Relaxed structures: HfTi2Ga4

Hydrostatic pressure was applied to HfTi2Ga4. The atoms and the lattice relaxed at each pressure.

HfTi2Ga4 (Immm), relaxed in r2SCAN:
{"group": "Immm", "cell": {"a": 3.179, "b": 4.099, "c": 17.606}, "sites": [["Ga", "4i", 0, 0, 0.4299], ["Ga", "4j", 0, 0.5, 0.348], ["Hf", "2a", 0, 0, 0], ["Ti", "4j", 0, 0.5, 0.1987]]}

HfTi2Ga4 (Immm), relaxed in r2SCAN+SOC:
{"group": "Immm", "cell": {"a": 3.181, "b": 4.096, "c": 17.6}, "sites": [["Ga", "4i", 0, 0, 0.4299], ["Ga", "4j", 0, 0.5, 0.348], ["Hf", "2a", 0, 0, 0], ["Ti", "4j", 0, 0.5, 0.1987]]}

HfTi2Ga4 (Immm), relaxed in HISS:
{"group": "Immm", "cell": {"a": 3.126, "b": 4.122, "c": 17.608}, "sites": [["Ga", "4i", 0, 0, 0.4295], ["Ga", "4j", 0, 0.5, 0.3478], ["Hf", "2a", 0, 0, 0], ["Ti", "4j", 0, 0.5, 0.2]]}

HfTi2Ga4 (Immm), relaxed in HSE06:
{"group": "Immm", "cell": {"a": 3.136, "b": 4.146, "c": 17.709}, "sites": [["Ga", "4i", 0, 0, 0.4295], ["Ga", "4j", 0, 0.5, 0.3474], ["Hf", "2a", 0, 0, 0], ["Ti", "4j", 0, 0.5, 0.1996]]}

HfTi2Ga4 (Immm), at 4 GPa, relaxed in r2SCAN:
{"group": "Immm", "cell": {"a": 3.137, "b": 4.067, "c": 17.45}, "sites": [["Ga", "4i", 0, 0, 0.4298], ["Ga", "4j", 0, 0.5, 0.3483], ["Hf", "2a", 0, 0, 0], ["Ti", "4j", 0, 0.5, 0.199]]}

HfTi2Ga4 (Immm), at 4 GPa, relaxed in PBEsol:
{"group": "Immm", "cell": {"a": 3.101, "b": 4.059, "c": 17.384}, "sites": [["Ga", "4i", 0, 0, 0.4297], ["Ga", "4j", 0, 0.5, 0.348], ["Hf", "2a", 0, 0, 0], ["Ti", "4j", 0, 0.5, 0.1991]]}

HfTi2Ga4 (Immm), at 4 GPa, relaxed in HISS:
{"group": "Immm", "cell": {"a": 3.091, "b": 4.088, "c": 17.452}, "sites": [["Ga", "4i", 0, 0, 0.4295], ["Ga", "4j", 0, 0.5, 0.3481], ["Hf", "2a", 0, 0, 0], ["Ti", "4j", 0, 0.5, 0.2001]]}

HfTi2Ga4 (Immm), at 4 GPa, relaxed in HSE06:
{"group": "Immm", "cell": {"a": 3.1, "b": 4.108, "c": 17.545}, "sites": [["Ga", "4i", 0, 0, 0.4294], ["Ga", "4j", 0, 0.5, 0.3478], ["Hf", "2a", 0, 0, 0], ["Ti", "4j", 0, 0.5, 0.1998]]}

HfTi2Ga4 (Immm), at 8 GPa, relaxed in r2SCAN:
{"group": "Immm", "cell": {"a": 3.1, "b": 4.038, "c": 17.312}, "sites": [["Ga", "4i", 0, 0, 0.4298], ["Ga", "4j", 0, 0.5, 0.3486], ["Hf", "2a", 0, 0, 0], ["Ti", "4j", 0, 0.5, 0.1992]]}

HfTi2Ga4 (Immm), at 8 GPa, relaxed in PBEsol:
{"group": "Immm", "cell": {"a": 3.065, "b": 4.03, "c": 17.247}, "sites": [["Ga", "4i", 0, 0, 0.4296], ["Ga", "4j", 0, 0.5, 0.3483], ["Hf", "2a", 0, 0, 0], ["Ti", "4j", 0, 0.5, 0.1994]]}

HfTi2Ga4 (Immm), at 8 GPa, relaxed in HISS:
{"group": "Immm", "cell": {"a": 3.061, "b": 4.058, "c": 17.314}, "sites": [["Ga", "4i", 0, 0, 0.4294], ["Ga", "4j", 0, 0.5, 0.3483], ["Hf", "2a", 0, 0, 0], ["Ti", "4j", 0, 0.5, 0.2002]]}

HfTi2Ga4 (Immm), at 8 GPa, relaxed in HSE06:
{"group": "Immm", "cell": {"a": 3.068, "b": 4.075, "c": 17.401}, "sites": [["Ga", "4i", 0, 0, 0.4294], ["Ga", "4j", 0, 0.5, 0.3481], ["Hf", "2a", 0, 0, 0], ["Ti", "4j", 0, 0.5, 0.2]]}

HfTi2Ga4 (Immm), at 16 GPa, relaxed in r2SCAN:
{"group": "Immm", "cell": {"a": 3.038, "b": 3.988, "c": 17.076}, "sites": [["Ga", "4i", 0, 0, 0.4297], ["Ga", "4j", 0, 0.5, 0.349], ["Hf", "2a", 0, 0, 0], ["Ti", "4j", 0, 0.5, 0.1996]]}

HfTi2Ga4 (Immm), at 16 GPa, relaxed in PBEsol:
{"group": "Immm", "cell": {"a": 3.005, "b": 3.98, "c": 17.013}, "sites": [["Ga", "4i", 0, 0, 0.4295], ["Ga", "4j", 0, 0.5, 0.3488], ["Hf", "2a", 0, 0, 0], ["Ti", "4j", 0, 0.5, 0.1998]]}

HfTi2Ga4 (Immm), at 16 GPa, relaxed in r2SCAN+SOC:
{"group": "Immm", "cell": {"a": 3.034, "b": 3.99, "c": 17.077}, "sites": [["Ga", "4i", 0, 0, 0.4297], ["Ga", "4j", 0, 0.5, 0.3491], ["Hf", "2a", 0, 0, 0], ["Ti", "4j", 0, 0.5, 0.1996]]}

HfTi2Ga4 (Immm), at 16 GPa, relaxed in HISS:
{"group": "Immm", "cell": {"a": 3.008, "b": 4.004, "c": 17.08}, "sites": [["Ga", "4i", 0, 0, 0.4294], ["Ga", "4j", 0, 0.5, 0.3488], ["Hf", "2a", 0, 0, 0], ["Ti", "4j", 0, 0.5, 0.2004]]}

HfTi2Ga4 (Immm), at 16 GPa, relaxed in HSE06:
{"group": "Immm", "cell": {"a": 3.013, "b": 4.018, "c": 17.156}, "sites": [["Ga", "4i", 0, 0, 0.4293], ["Ga", "4j", 0, 0.5, 0.3487], ["Hf", "2a", 0, 0, 0], ["Ti", "4j", 0, 0.5, 0.2003]]}
